Relaxed structures from a DFT study of an O vacancy in amorphous In-Ga oxide (In:Ga = 1:5)

They can include metastable forms and reference structures, such as a clean host or a free molecule. Learned potentials proposed many of the starting structures, and made any amorphous part.

A periodic cell (Ga60In12O107, charge +2), relaxed in HSE06:
179
Lattice="13.1346 0 0 0 13.1346 0 0 0 13.1346" pbc="T T T"
O 9.265 1.78 0.135
O 6.636 9.609 0.083
O 3.643 9.793 0.053
Ga 0.542 6.444 0.41
Ga 10.332 7.408 0.448
O 1.1 12.664 0.414
O 11.638 11.114 0.727
Ga 1.989 9.423 0.755
O 7.798 4.574 0.967
O 9.858 9.127 0.972
O 8.623 11.465 1.044
Ga 0.054 3.218 1.06
Ga 3.183 2.138 1.19
O 4.735 7.268 1.19
O 6.843 0.693 1.347
O 1.782 7.631 1.306
O 0.014 5.057 1.466
O 11.908 2.112 1.598
In 6.435 2.988 1.602
Ga 10.157 2.044 1.737
In 5.352 9.204 1.685
O 3.474 0.378 1.813
Ga 5.167 12.798 1.843
O 1.561 2.527 1.932
O 4.397 3.244 1.974
O 10.087 6.422 1.963
Ga 11.364 9.857 2.039
Ga 1.944 12.469 1.996
Ga 8.177 12.824 2.202
Ga 3.29 7.032 2.315
O 1.97 10.575 2.258
Ga 8.876 5.1 2.35
Ga 8.545 10.114 2.364
O 5.19 11.044 2.511
O 12.144 8.404 2.699
O 7.29 8.785 2.712
O 9.747 3.558 2.777
O 9.503 0.718 2.921
O 2.617 5.474 2.885
O 10.175 10.544 3.286
In 0.573 5.338 3.447
O 1.273 0.093 3.506
Ga 3.826 4.171 3.506
Ga 10.952 7.276 3.476
O 3.85 8.519 3.467
O 7.764 11.532 3.502
O 5.584 0.14 3.643
O 6.771 3.04 3.638
Ga 1.246 2.029 3.73
O 7.873 5.808 3.718
Ga 2.49 9.86 3.908
O 0.012 3.407 4.025
O 11.71 5.768 4.132
Ga 7.853 7.638 4.094
O 5.019 5.304 4.212
Ga 6.055 11.526 4.177
In 11.104 3.777 4.33
O 9.588 8.172 4.338
O 2.842 2.877 4.379
Ga 6.646 4.655 4.576
Ga 9.77 0.608 4.794
O 1.218 8.946 4.807
In 6.219 1.454 5.091
O 11.142 1.784 5.109
Ga 9.939 10.296 5.117
O 2.855 11.208 5.08
O 0.968 6.147 5.238
Ga 4.919 8.485 5.183
O 5.265 10.295 5.347
Ga 1.695 12.707 5.287
O 6.586 7.744 5.427
O 8.287 1.494 5.541
O 1.069 1.4 5.578
O 9.718 12.139 5.652
O 9.8 4.378 5.861
O 11.483 9.537 5.984
O 6.201 12.524 6.045
O 3.313 0.265 6.056
Ga 3.189 2.135 6.057
Ga 0.226 9.879 6.108
Ga 12.631 2.018 6.21
O 4.95 2.621 6.214
Ga 1.868 7.415 6.193
O 0.28 11.753 6.167
O 7.189 4.21 6.313
O 3.688 7.705 6.27
O 8.528 9.918 6.326
Ga 4.34 11.817 6.298
Ga 8.662 3.062 6.44
Ga 13.038 5.487 6.634
O 12.379 3.771 6.866
O 9.201 7.224 6.935
In 7.998 11.856 6.947
O 11.628 6.581 7.073
Ga 10.769 8.228 7.059
Ga 10.025 5.597 7.21
O 0.987 8.627 7.251
O 3.956 5.227 7.416
In 7.517 8.327 7.376
O 2.292 2.892 7.536
O 1.303 5.973 7.66
O 12.459 1.21 7.837
In 5.643 4.045 7.751
O 9.514 2.422 7.941
Ga 12.99 12.424 7.91
Ga 4.374 7.033 7.983
O 5.57 8.621 8.046
O 4.268 11.333 8.113
Ga 2.432 4.649 8.181
O 6.649 2.047 8.269
O 5.981 6.066 8.543
O 1.514 12.89 8.506
O 0.175 10.47 8.629
In 11.465 2.951 8.724
O 10.508 9.127 8.69
O 8.466 12.936 8.676
Ga 2.034 1.53 8.761
O 7.304 10.653 8.81
O 3.726 0.792 8.908
O 10.091 4.843 8.861
Ga 5.499 10.21 8.941
O 11.401 12.132 8.864
Ga 8.273 1.599 8.976
Ga 1.49 9.033 8.978
O 2.968 7.588 9.068
Ga 5.238 1.626 9.394
O 8.13 7.571 9.429
Ga 11.692 10.375 9.4
Ga 2.952 12.049 9.351
O 4.979 3.417 9.788
O 2.587 10.209 9.934
O 2.22 4.844 9.989
Ga 8.251 11.718 10.044
O 12.374 4.318 10.099
Ga 6.841 6.444 10.057
Ga 9.658 8.287 10.123
O 1.169 2.22 10.167
O 0.676 7.967 10.3
Ga 10.92 5.375 10.415
Ga 11.251 13.101 10.433
O 11.023 1.775 10.494
Ga 2.08 6.648 10.535
O 8.298 1.909 10.775
O 10.918 7.148 10.805
O 5.138 10.232 10.777
O 5.591 0.677 10.905
Ga 0.858 3.995 10.997
O 9.846 12.061 11.004
O 7.15 4.911 11.061
O 2.718 12.635 11.107
O 11.534 9.877 11.174
O 8.778 9.428 11.334
Ga 3.503 9.458 11.345
O 12.729 12.705 11.441
Ga 5.519 3.908 11.474
O 6.147 7.412 11.533
Ga 12.626 8.459 11.59
O 7.406 12.023 11.634
Ga 9.809 2.509 11.666
O 3.26 7.639 11.671
O 9.935 4.383 11.794
Ga 4.114 0.305 11.929
In 1.193 0.975 11.87
O 1.052 5.777 11.953
Ga 7.558 8.367 12.238
Ga 6.003 11.029 12.218
In 7.221 0.922 12.299
O 4.453 5.02 12.368
Ga 8.331 5.117 12.434
O 0.485 2.919 12.473
Ga 4.645 6.76 12.517
O 3.165 1.748 12.555
O 0.701 9.758 12.629
In 9.889 10.782 12.628
O 6.178 2.697 12.714
O 8.734 6.946 12.678
Ga 13.076 11.464 12.767
O 12.142 7.475 13.101
O 5.068 12.338 13.1

A periodic cell (Ga60In12O107, charge +2), relaxed in r2SCAN:
179
Lattice="13.1346 0 0 0 13.1346 0 0 0 13.1346" pbc="T T T"
O 9.302 1.771 0.131
O 6.616 9.611 0.109
O 3.643 9.811 0.08
Ga 0.526 6.472 0.446
Ga 10.297 7.399 0.446
O 1.046 12.671 0.447
O 11.626 11.102 0.747
Ga 1.981 9.425 0.77
O 7.721 4.603 0.959
O 9.829 9.117 0.99
Ga 0.014 3.255 1.098
O 8.586 11.465 1.064
Ga 3.148 2.157 1.207
O 4.728 7.249 1.211
O 1.773 7.64 1.344
O 6.848 0.713 1.371
O 0.014 5.084 1.506
In 6.408 2.981 1.626
In 5.328 9.201 1.716
O 3.448 0.396 1.827
Ga 10.064 2.081 1.768
O 1.507 2.517 1.95
Ga 5.148 12.816 1.869
O 11.796 2.463 1.979
O 4.361 3.277 1.97
O 10.054 6.394 1.955
Ga 1.924 12.471 2.015
Ga 11.359 9.829 2.05
Ga 8.159 12.82 2.239
Ga 3.284 7.019 2.343
O 1.951 10.578 2.275
Ga 8.791 5.127 2.355
Ga 8.532 10.108 2.383
O 5.167 11.056 2.535
O 12.138 8.369 2.708
O 7.266 8.791 2.75
O 9.491 3.519 2.843
O 9.52 0.692 2.928
O 2.612 5.461 2.915
O 10.174 10.547 3.29
O 1.256 0.092 3.532
Ga 3.839 4.17 3.543
In 0.575 5.34 3.493
Ga 10.932 7.241 3.474
O 3.843 8.519 3.484
O 7.761 11.527 3.545
O 5.575 0.149 3.662
O 6.667 3.05 3.681
O 7.827 5.834 3.742
Ga 1.259 2.027 3.767
Ga 2.472 9.855 3.926
O 11.681 5.719 4.103
Ga 7.836 7.655 4.141
O 0.078 3.417 4.218
In 11.107 3.698 4.162
Ga 6.041 11.529 4.202
O 4.991 5.34 4.268
O 9.586 8.168 4.34
O 2.873 2.844 4.385
Ga 6.623 4.673 4.616
Ga 9.784 0.59 4.811
O 1.199 8.94 4.822
In 6.195 1.458 5.141
O 11.157 1.772 5.104
Ga 9.933 10.281 5.12
O 2.853 11.199 5.098
Ga 4.905 8.48 5.203
O 0.928 6.172 5.278
Ga 1.695 12.698 5.315
O 5.27 10.288 5.382
O 8.287 1.473 5.541
O 6.563 7.727 5.469
O 1.103 1.389 5.629
O 9.737 12.123 5.675
O 9.856 4.34 5.818
O 11.471 9.528 5.998
O 3.323 0.254 6.085
Ga 3.16 2.125 6.094
Ga 0.208 9.877 6.13
O 6.191 12.527 6.072
Ga 12.654 2.081 6.197
Ga 1.854 7.419 6.224
O 0.265 11.752 6.176
O 4.918 2.637 6.259
O 7.211 4.205 6.331
O 3.67 7.713 6.296
O 8.515 9.895 6.323
Ga 4.337 11.805 6.326
Ga 8.697 3.053 6.41
Ga 13.028 5.488 6.682
O 9.172 7.201 6.923
O 12.401 3.779 6.959
In 7.999 11.842 6.958
O 11.609 6.582 7.09
Ga 10.734 8.22 7.064
Ga 10.014 5.568 7.176
O 0.97 8.629 7.277
O 3.937 5.231 7.447
In 7.494 8.312 7.415
O 2.259 2.901 7.566
O 1.297 5.994 7.705
O 12.458 1.216 7.818
In 5.643 4.046 7.767
O 9.505 2.402 7.939
Ga 12.952 12.448 7.902
Ga 4.356 7.035 8.006
O 5.535 8.62 8.077
O 4.246 11.337 8.144
Ga 2.414 4.65 8.222
O 6.625 2.024 8.267
O 5.998 6.077 8.52
O 1.472 12.888 8.546
O 0.153 10.474 8.646
In 11.453 2.948 8.735
O 10.471 9.135 8.693
O 8.447 12.923 8.702
Ga 1.975 1.537 8.782
O 7.293 10.619 8.819
O 3.675 0.797 8.938
O 10.051 4.847 8.856
O 11.359 12.136 8.857
Ga 8.254 1.592 8.977
Ga 1.465 9.038 9.005
Ga 5.476 10.209 8.968
O 2.964 7.593 9.113
Ga 5.207 1.62 9.391
Ga 11.666 10.38 9.405
Ga 2.924 12.056 9.38
O 8.117 7.563 9.456
O 4.944 3.414 9.794
O 2.193 4.83 10.033
O 2.554 10.217 9.966
O 12.344 4.34 10.12
Ga 6.815 6.437 10.066
Ga 9.636 8.304 10.14
Ga 8.231 11.689 10.064
O 1.117 2.23 10.201
O 0.645 7.946 10.305
Ga 10.883 5.392 10.404
Ga 11.225 13.098 10.434
O 11.019 1.776 10.504
Ga 2.055 6.639 10.563
O 8.273 1.919 10.782
O 10.907 7.167 10.824
O 5.114 10.23 10.805
O 5.563 0.666 10.902
Ga 0.805 3.996 11.039
O 9.821 12.074 11.026
O 7.113 4.894 11.058
O 11.506 9.878 11.187
O 2.69 12.627 11.151
O 8.739 9.454 11.334
Ga 3.476 9.455 11.369
O 12.7 12.687 11.449
Ga 5.48 3.896 11.486
O 6.103 7.413 11.533
Ga 12.577 8.428 11.582
Ga 9.792 2.526 11.653
O 3.203 7.643 11.729
O 7.383 12.006 11.654
O 9.907 4.4 11.801
Ga 4.088 0.331 11.945
In 1.156 0.963 11.891
O 1.02 5.765 11.993
Ga 7.517 8.378 12.231
In 7.196 0.908 12.304
Ga 5.966 11.032 12.251
O 4.401 5.014 12.366
Ga 8.291 5.123 12.431
O 0.332 2.888 12.505
Ga 4.613 6.753 12.536
O 3.117 1.778 12.564
O 0.698 9.74 12.629
O 6.134 2.679 12.726
O 8.699 6.955 12.663
In 9.865 10.786 12.651
Ga 13.06 11.437 12.769
O 12.115 7.485 13.127
O 5.059 12.373 13.124

A periodic cell (Ga60In12O107, charge +2), relaxed in HSE06:
179
Lattice="13.1346 0 0 0 13.1346 0 0 0 13.1346" pbc="T T T"
O 6.614 9.61 0.103
O 3.62 9.794 0.073
O 9.243 1.781 0.155
Ga 0.519 6.444 0.43
O 1.078 12.665 0.434
Ga 10.31 7.409 0.468
O 11.616 11.114 0.748
Ga 1.966 9.424 0.775
O 7.775 4.575 0.987
O 9.836 9.128 0.992
Ga 0.032 3.219 1.08
O 8.601 11.466 1.065
Ga 3.161 2.138 1.21
O 4.713 7.269 1.21
O 1.76 7.632 1.326
O 6.821 0.694 1.367
O 13.126 5.058 1.486
O 11.886 2.112 1.619
In 6.413 2.988 1.622
In 5.33 9.204 1.705
O 3.452 0.378 1.833
Ga 10.135 2.044 1.757
Ga 5.145 12.799 1.863
O 1.539 2.528 1.952
O 4.374 3.244 1.995
O 10.065 6.423 1.984
Ga 1.921 12.47 2.016
Ga 11.342 9.858 2.059
Ga 8.155 12.825 2.222
Ga 3.267 7.033 2.335
O 1.948 10.576 2.278
Ga 8.854 5.101 2.371
Ga 8.523 10.115 2.384
O 5.168 11.044 2.532
O 12.122 8.405 2.719
O 7.268 8.785 2.732
O 9.725 3.558 2.797
O 9.481 0.718 2.941
O 2.595 5.475 2.905
O 10.153 10.545 3.306
O 1.251 0.093 3.526
Ga 3.803 4.172 3.526
In 0.55 5.339 3.467
Ga 10.929 7.277 3.496
O 3.828 8.52 3.487
O 7.742 11.532 3.523
O 5.561 0.141 3.663
Ga 1.224 2.03 3.75
O 6.748 3.041 3.658
O 7.85 5.809 3.738
Ga 2.467 9.861 3.929
O 13.125 3.408 4.045
Ga 7.83 7.638 4.114
O 4.996 5.305 4.232
O 11.688 5.769 4.152
Ga 6.033 11.527 4.198
O 2.82 2.878 4.399
In 11.082 3.777 4.35
O 9.565 8.173 4.358
Ga 6.624 4.656 4.596
Ga 9.748 0.609 4.814
O 1.196 8.947 4.827
In 6.196 1.455 5.112
O 11.12 1.784 5.129
Ga 9.916 10.296 5.137
O 2.833 11.209 5.1
Ga 4.897 8.486 5.203
O 0.946 6.148 5.258
Ga 1.673 12.708 5.307
O 6.563 7.745 5.447
O 5.242 10.296 5.368
O 1.047 1.4 5.598
O 8.264 1.495 5.562
O 9.696 12.14 5.673
O 9.778 4.379 5.881
O 11.461 9.537 6.005
O 3.291 0.266 6.076
Ga 3.166 2.136 6.078
Ga 0.203 9.879 6.128
O 6.179 12.524 6.066
Ga 12.609 2.018 6.23
O 4.928 2.622 6.234
Ga 1.846 7.415 6.213
O 0.258 11.754 6.187
O 7.167 4.211 6.333
O 3.666 7.706 6.29
O 8.506 9.918 6.346
Ga 4.318 11.817 6.319
Ga 8.64 3.063 6.46
Ga 13.016 5.488 6.654
O 12.357 3.771 6.886
O 9.178 7.225 6.955
In 7.976 11.856 6.967
O 11.606 6.582 7.093
Ga 10.747 8.229 7.079
Ga 10.003 5.598 7.23
O 0.965 8.628 7.271
O 3.934 5.228 7.436
In 7.495 8.327 7.396
O 2.269 2.892 7.556
O 1.281 5.974 7.68
In 5.62 4.046 7.771
O 12.437 1.21 7.857
Ga 12.968 12.425 7.93
O 9.491 2.423 7.961
Ga 4.352 7.034 8.003
O 5.548 8.621 8.066
O 4.246 11.334 8.133
Ga 2.409 4.649 8.202
O 6.627 2.047 8.289
O 1.492 12.89 8.526
O 5.959 6.067 8.563
O 0.153 10.471 8.649
In 11.443 2.952 8.744
O 10.486 9.128 8.71
O 8.444 12.937 8.696
Ga 2.012 1.531 8.782
O 7.282 10.654 8.83
O 3.704 0.793 8.929
O 10.069 4.844 8.881
O 11.379 12.133 8.884
Ga 8.251 1.6 8.996
Ga 1.468 9.033 8.998
Ga 5.477 10.21 8.961
O 2.946 7.588 9.088
Ga 5.216 1.627 9.415
O 8.108 7.572 9.449
Ga 11.67 10.376 9.42
Ga 2.93 12.05 9.371
O 4.957 3.417 9.808
O 2.198 4.845 10.009
O 2.565 10.21 9.954
O 12.352 4.319 10.12
Ga 6.818 6.445 10.078
Ga 9.636 8.287 10.144
Ga 8.229 11.719 10.064
O 1.147 2.22 10.187
O 0.654 7.968 10.321
Ga 10.898 5.375 10.435
O 11.001 1.775 10.514
Ga 11.229 13.102 10.453
Ga 2.057 6.648 10.555
O 8.276 1.909 10.795
O 10.896 7.149 10.825
O 5.116 10.233 10.797
O 5.569 0.678 10.925
Ga 0.836 3.996 11.017
O 9.824 12.062 11.024
O 7.128 4.912 11.082
O 2.696 12.636 11.127
O 11.511 9.878 11.194
O 8.755 9.429 11.354
Ga 3.481 9.459 11.365
Ga 5.497 3.908 11.494
O 12.707 12.706 11.461
O 6.125 7.413 11.554
Ga 12.603 8.459 11.61
Ga 9.787 2.51 11.686
O 3.238 7.64 11.691
O 7.384 12.024 11.654
O 9.913 4.384 11.814
Ga 4.092 0.306 11.949
In 1.171 0.976 11.891
O 1.03 5.777 11.973
Ga 5.981 11.03 12.238
In 7.199 0.923 12.319
Ga 7.536 8.368 12.258
O 4.431 5.021 12.388
O 0.463 2.919 12.493
Ga 8.308 5.118 12.454
Ga 4.623 6.761 12.537
O 3.142 1.749 12.576
O 0.679 9.759 12.649
In 9.867 10.783 12.648
O 6.155 2.697 12.735
O 8.712 6.947 12.698
Ga 13.054 11.465 12.787
O 12.12 7.476 13.121
O 5.046 12.338 13.12

A periodic cell (Ga60In12O107), relaxed in r2SCAN:
179
Lattice="13.1346 0 0 0 13.1346 0 0 0 13.1346" pbc="T T T"
O 9.377 1.8 0.177
O 6.639 9.608 0.151
Ga 0.593 6.498 0.435
O 1.04 12.615 0.442
Ga 2.136 9.438 0.598
Ga 10.479 7.543 0.678
O 9.346 9.056 0.711
O 11.663 10.935 0.714
O 7.698 4.595 0.906
Ga 0.055 3.363 1.136
O 8.673 11.563 1.054
Ga 3.161 2.137 1.192
O 4.587 7.296 1.15
O 1.825 7.701 1.21
O 6.875 0.726 1.377
In 6.407 2.963 1.558
O 0.119 5.166 1.606
O 3.476 0.385 1.813
Ga 10.108 2.148 1.804
In 5.457 9.1 1.805
Ga 5.189 12.826 1.846
O 1.516 2.501 1.939
O 4.368 3.28 1.93
O 9.971 6.317 1.983
Ga 1.974 12.419 1.98
O 11.817 2.632 2.061
O 2.218 10.553 2.128
O 11.642 8.237 2.166
Ga 8.583 10.12 2.284
Ga 8.219 12.86 2.255
Ga 8.693 5.095 2.359
Ga 11.716 10.076 2.37
O 5.312 11.072 2.436
Ga 3.197 7.197 2.537
O 7.373 8.807 2.789
O 9.594 0.725 2.939
O 9.473 3.542 2.898
O 2.66 5.479 2.927
O 10.141 10.474 3.27
Ga 10.862 7.17 3.447
O 1.303 0.057 3.5
Ga 3.837 4.154 3.526
O 4.392 8.358 3.454
O 7.799 11.573 3.548
O 6.685 3.056 3.627
O 12.942 10.456 3.586
O 5.561 0.174 3.683
Ga 1.307 1.987 3.744
In 0.692 5.393 3.669
O 7.751 5.853 3.745
Ga 1.48 9.816 3.684
O 1.806 8.01 3.89
O 11.802 5.796 4.141
Ga 6.053 11.555 4.129
In 11.134 3.787 4.174
Ga 7.89 7.677 4.175
O 2.938 2.746 4.345
O 0.143 3.394 4.312
O 4.945 5.215 4.443
O 9.648 8.096 4.426
Ga 6.618 4.645 4.625
Ga 9.864 0.663 4.823
In 6.267 1.498 5.123
O 11.213 1.86 5.117
Ga 10.018 10.331 5.118
Ga 4.991 8.61 5.171
O 5.078 10.493 5.333
O 1.838 10.669 5.298
Ga 1.495 12.56 5.278
O 8.35 1.535 5.525
O 6.665 7.883 5.524
O 1.145 1.354 5.625
O 1.203 5.927 5.587
Ga 2.072 7.525 5.678
O 9.827 12.184 5.674
O 9.793 4.419 5.791
O 3.246 13.103 5.916
O 11.539 9.557 5.993
Ga 3.101 1.948 6.058
Ga 12.768 2.326 6.117
O 6.319 12.611 6.138
O 3.806 7.722 6.223
O 13.053 12.045 6.235
O 4.863 2.408 6.343
O 7.118 4.109 6.348
O 8.574 9.953 6.271
Ga 0.198 10.168 6.383
Ga 8.7 3.1 6.464
Ga 4.572 11.957 6.473
O 12.255 3.944 6.913
O 1.109 8.546 6.859
O 9.345 7.213 6.969
In 8.119 11.874 6.975
Ga 0.204 5.498 7.147
Ga 10.252 5.584 7.144
Ga 10.885 8.239 7.087
O 11.836 6.636 7.211
O 3.809 5.188 7.398
In 7.621 8.366 7.41
O 2.278 2.81 7.548
O 12.51 1.483 7.794
In 5.502 3.993 7.753
Ga 4.36 6.971 7.914
Ga 12.843 12.824 7.859
O 9.48 2.388 7.975
Ga 2.203 4.666 8.109
O 5.583 8.552 8.067
O 4.344 11.348 8.185
O 6.66 1.899 8.254
O 0.125 10.164 8.36
O 10.439 9.246 8.646
O 1.393 12.879 8.583
In 11.413 3.027 8.735
O 5.845 5.987 8.661
Ga 1.502 8.81 8.736
O 7.362 10.535 8.746
O 3.669 0.713 8.831
Ga 1.997 1.528 8.825
O 10.115 4.855 8.831
O 8.544 12.826 8.784
O 2.82 7.402 8.878
Ga 5.549 10.144 8.935
O 11.491 12.177 8.926
Ga 8.267 1.501 9.013
Ga 5.211 1.527 9.321
Ga 11.749 10.385 9.331
Ga 2.884 11.992 9.325
O 8.12 7.51 9.371
O 2.515 10.113 9.724
O 4.961 3.312 9.761
O 2.203 4.783 9.973
Ga 9.609 8.308 10.047
O 12.378 4.355 10.147
Ga 6.793 6.482 10.114
Ga 8.263 11.507 10.117
O 0.687 7.834 10.17
O 1.155 2.197 10.262
Ga 10.902 5.402 10.413
O 11.01 1.777 10.496
Ga 2.117 6.565 10.548
Ga 11.205 13.1 10.514
O 10.995 7.219 10.555
O 5.108 10.205 10.717
O 5.514 0.596 10.844
O 8.271 1.831 10.826
O 7.182 4.878 11.02
Ga 0.842 3.984 11.054
O 11.658 9.907 11.11
O 9.817 12.072 11.085
O 2.669 12.551 11.1
Ga 3.441 9.448 11.177
O 8.76 9.516 11.2
Ga 5.553 3.886 11.415
Ga 12.547 8.303 11.39
O 3.354 7.621 11.5
O 12.678 12.688 11.511
O 7.298 11.895 11.62
Ga 9.781 2.506 11.67
O 6.318 7.425 11.681
O 9.936 4.372 11.757
Ga 4.052 0.276 11.901
In 1.116 0.946 11.951
O 1.14 5.72 12.016
O 4.484 5.059 12.226
In 7.115 0.786 12.27
Ga 5.851 10.92 12.27
Ga 8.355 5.172 12.402
O 0.325 2.91 12.546
Ga 4.7 6.797 12.525
Ga 7.804 8.418 12.465
O 0.805 9.712 12.499
O 3.086 1.715 12.556
O 8.953 6.911 12.576
O 6.107 2.614 12.669
In 9.922 10.76 12.667
Ga 13.089 11.336 12.725
O 12.143 7.336 12.918
O 3.72 9.905 12.951
O 5.105 12.419 13.088

A periodic cell (Ga60In12O107), relaxed in r2SCAN:
179
Lattice="13.1346 0 0 0 13.1346 0 0 0 13.1346" pbc="T T T"
O 9.389 1.792 0.205
O 6.703 9.634 0.167
Ga 0.606 6.553 0.425
O 1.05 12.673 0.459
Ga 10.49 7.53 0.69
O 9.395 9.054 0.705
Ga 2.277 9.478 0.696
O 11.844 10.795 0.682
O 7.688 4.586 0.92
O 8.79 11.569 1.038
Ga 0.059 3.401 1.136
O 4.594 7.267 1.147
Ga 3.161 2.157 1.187
O 1.835 7.747 1.227
O 6.89 0.717 1.366
In 6.409 2.946 1.56
O 0.13 5.21 1.592
O 3.487 0.421 1.841
Ga 10.122 2.159 1.82
In 5.478 9.093 1.779
O 1.517 2.527 1.938
O 4.369 3.307 1.913
Ga 5.193 12.828 1.85
O 9.966 6.306 1.987
Ga 1.978 12.473 1.995
O 11.823 2.676 2.067
O 11.674 8.187 2.177
O 2.236 10.611 2.182
Ga 8.26 12.858 2.216
Ga 8.612 10.12 2.259
Ga 8.686 5.087 2.371
Ga 11.772 10.026 2.391
O 5.332 11.072 2.428
Ga 3.217 7.188 2.543
O 7.402 8.802 2.773
O 9.611 0.728 2.944
O 9.465 3.538 2.918
O 2.659 5.479 2.932
O 10.178 10.447 3.258
O 4.411 8.364 3.434
O 1.283 0.077 3.514
Ga 3.843 4.157 3.525
Ga 10.856 7.151 3.458
O 7.824 11.564 3.504
O 6.667 3.053 3.633
O 5.582 0.17 3.681
Ga 1.309 2.003 3.747
In 0.685 5.392 3.662
Ga 1.525 9.827 3.726
O 12.957 10.389 3.657
O 7.748 5.85 3.756
O 1.839 8.018 3.893
Ga 6.082 11.55 4.115
In 11.125 3.778 4.199
O 11.794 5.779 4.153
Ga 7.887 7.679 4.173
O 2.945 2.748 4.345
O 0.144 3.396 4.319
O 9.649 8.079 4.442
O 4.944 5.217 4.452
Ga 6.617 4.64 4.634
Ga 9.854 0.661 4.829
In 6.264 1.49 5.133
O 11.216 1.847 5.12
Ga 10.004 10.34 5.109
Ga 4.982 8.617 5.158
O 5.085 10.495 5.314
O 1.863 10.693 5.33
Ga 1.5 12.577 5.295
O 8.345 1.541 5.521
O 6.654 7.888 5.516
O 1.155 1.363 5.638
O 1.181 5.926 5.582
Ga 2.067 7.512 5.677
O 9.803 12.18 5.676
O 9.77 4.401 5.806
O 3.26 13.114 5.91
O 11.511 9.562 5.996
Ga 3.099 1.956 6.064
Ga 12.768 2.315 6.121
O 6.331 12.597 6.13
O 3.8 7.726 6.211
O 13.035 12.053 6.216
O 8.564 9.948 6.276
Ga 0.175 10.172 6.35
O 4.861 2.41 6.355
O 7.107 4.107 6.364
Ga 8.68 3.084 6.495
Ga 4.577 11.948 6.46
O 1.088 8.546 6.831
O 12.241 3.928 6.914
O 9.309 7.219 6.991
In 8.108 11.854 7.009
Ga 0.173 5.496 7.14
Ga 10.208 5.586 7.144
Ga 10.855 8.238 7.072
O 11.797 6.627 7.209
O 3.78 5.203 7.386
In 7.572 8.38 7.41
O 2.269 2.825 7.55
In 5.473 4.013 7.745
O 12.502 1.465 7.793
Ga 4.34 6.985 7.911
Ga 12.828 12.801 7.857
O 9.468 2.329 7.984
Ga 2.178 4.68 8.103
O 5.54 8.561 8.075
O 6.666 1.839 8.245
O 4.341 11.362 8.176
O 0.103 10.169 8.321
O 1.378 12.887 8.569
In 11.392 2.99 8.724
O 5.814 5.992 8.66
Ga 1.489 8.821 8.7
O 10.447 9.231 8.658
O 3.64 0.726 8.834
Ga 1.967 1.537 8.817
O 10.053 4.805 8.806
O 7.319 10.495 8.782
O 8.553 12.767 8.827
O 2.802 7.408 8.87
O 11.486 12.161 8.944
Ga 8.256 1.443 9.032
Ga 5.487 10.133 8.989
Ga 5.2 1.522 9.297
Ga 11.762 10.372 9.342
Ga 2.874 12.003 9.303
O 8.063 7.5 9.357
O 4.97 3.31 9.738
O 2.467 10.138 9.673
O 2.172 4.801 9.968
Ga 9.544 8.299 9.999
O 12.335 4.344 10.134
Ga 6.738 6.488 10.127
O 0.644 7.801 10.098
Ga 8.246 11.445 10.169
O 1.127 2.211 10.256
Ga 10.814 5.318 10.397
O 10.998 1.754 10.512
Ga 2.117 6.591 10.542
O 10.895 7.143 10.505
Ga 11.201 13.077 10.535
O 4.958 10.257 10.74
O 5.478 0.609 10.833
O 8.253 1.788 10.844
Ga 0.812 4.008 11.04
O 7.155 4.894 11.032
O 11.753 9.844 11.115
O 9.826 12.033 11.117
O 2.653 12.531 11.099
Ga 12.396 8.101 11.218
O 8.79 9.512 11.194
Ga 3.218 9.584 11.281
Ga 5.519 3.901 11.407
O 3.261 7.718 11.535
O 12.694 12.666 11.514
O 7.229 11.861 11.621
Ga 9.757 2.467 11.688
O 6.296 7.472 11.672
O 9.889 4.341 11.762
Ga 4.024 0.282 11.89
In 1.093 0.978 11.954
O 1.101 5.76 11.996
O 4.431 5.148 12.083
In 7.054 0.752 12.262
Ga 5.763 10.878 12.3
Ga 8.323 5.172 12.416
O 1.249 9.897 12.373
O 0.312 2.945 12.544
Ga 4.65 6.872 12.49
Ga 7.814 8.428 12.46
O 3.068 1.726 12.551
O 8.938 6.907 12.588
O 6.077 2.628 12.664
In 10.052 10.719 12.676
Ga 0.105 11.315 12.684
O 12.143 7.375 12.892
O 3.908 9.872 13.065
O 5.09 12.452 13.09
